Relaxed surfaces of HfTaN (P4/nmm)

Miller indices refer to the conventional cell with roughly a = 3.3 Å, c = 7.8 Å. A slab's termination, or an adsorbate's site, needn't be the most stable one. Unless it was free, the lattice is the bulk crystal's, which may come from another functional.

A (110) slab with CO added as an adsorbate (CHf16N16OTa16), relaxed in r2SCAN with the first 24 atoms held:
50
Lattice="4.671 7.7404 0 -4.671 7.7404 0 0 0 22.0064" pbc="T T F"
Ta 0 3.16 6.174
Ta -2.335 4.581 6.174
Ta 2.335 4.581 6.174
Ta 0 10.9 6.174
N 0 1.064 6.308
N -2.335 6.677 6.308
N 2.335 6.677 6.308
N 0 8.804 6.308
Hf 0 6.63 6.429
Hf -2.335 8.851 6.429
Hf 2.335 8.851 6.429
Hf 0 14.371 6.429
Ta 0 4.501 8.551
N 0 6.719 8.578
N -2.335 8.762 8.578
N 2.335 8.762 8.578
Ta -2.335 10.98 8.551
Ta 2.335 10.98 8.551
Ta 0 12.242 8.551
N 0 14.459 8.578
Hf 0 1.221 8.656
Hf -2.335 6.519 8.656
Hf 2.335 6.519 8.656
Hf 0 8.962 8.656
Hf -0.005 6.505 10.839
Hf -2.344 8.959 10.843
Hf 0.005 14.266 10.846
Ta 2.354 4.511 10.941
N -2.335 6.707 10.913
N 2.334 6.722 10.906
N -0.004 8.737 10.909
Hf 2.341 8.959 10.852
Ta -0.007 10.951 10.945
N 0 1.026 10.955
Ta 0.013 3.24 10.984
Ta -2.344 4.487 10.985
Hf 2.361 6.627 13.04
Hf -0.045 8.823 13.046
Hf 0.03 1.16 13.144
Hf -2.369 6.607 13.054
N 2.239 8.733 13.106
N -0.018 6.664 13.169
N -2.32 8.755 13.171
N -0.014 14.458 13.222
Ta -2.31 10.895 13.286
Ta 0.013 12.343 13.289
Ta 0.035 4.619 13.369
Ta 2.353 10.786 13.43
C -0.67 2.927 14.564
O 0.671 2.944 14.696

A (110) slab with CO added as an adsorbate (CHf16N16OTa16), relaxed in r2SCAN with the first 24 atoms held:
50
Lattice="4.671 7.7404 0 -4.671 7.7404 0 0 0 22.0064" pbc="T T F"
Ta 0 3.16 6.174
Ta -2.335 4.581 6.174
Ta 2.335 4.581 6.174
Ta 0 10.9 6.174
N 0 1.064 6.308
N -2.335 6.677 6.308
N 2.335 6.677 6.308
N 0 8.804 6.308
Hf 0 6.63 6.429
Hf -2.335 8.851 6.429
Hf 2.335 8.851 6.429
Hf 0 14.371 6.429
Ta 0 4.501 8.551
N 0 6.719 8.578
N -2.335 8.762 8.578
N 2.335 8.762 8.578
Ta -2.335 10.98 8.551
Ta 2.335 10.98 8.551
Ta 0 12.242 8.551
N 0 14.459 8.578
Hf 0 1.221 8.656
Hf -2.335 6.519 8.656
Hf 2.335 6.519 8.656
Hf 0 8.962 8.656
Hf 0 6.538 10.841
Hf -2.34 8.966 10.846
Hf 2.34 8.966 10.846
Hf 0 14.261 10.843
N 0 1.019 10.921
Ta 0 3.218 10.947
N -2.333 6.724 10.919
N 2.333 6.724 10.919
N 0 8.761 10.917
Ta 0 10.968 10.941
Ta -2.334 4.499 10.972
Ta 2.334 4.499 10.972
Hf 0 1.064 13.129
Hf -2.356 6.649 13.07
Hf 2.355 6.649 13.07
Hf 0 8.88 13.061
N 0 6.741 13.166
N -2.324 8.795 13.167
N 2.324 8.795 13.167
N 0 14.4 13.227
Ta 0 12.316 13.306
Ta 0 4.677 13.356
Ta -2.365 10.888 13.353
Ta 2.364 10.888 13.353
C 0 3.029 14.505
O 0 1.932 15.152
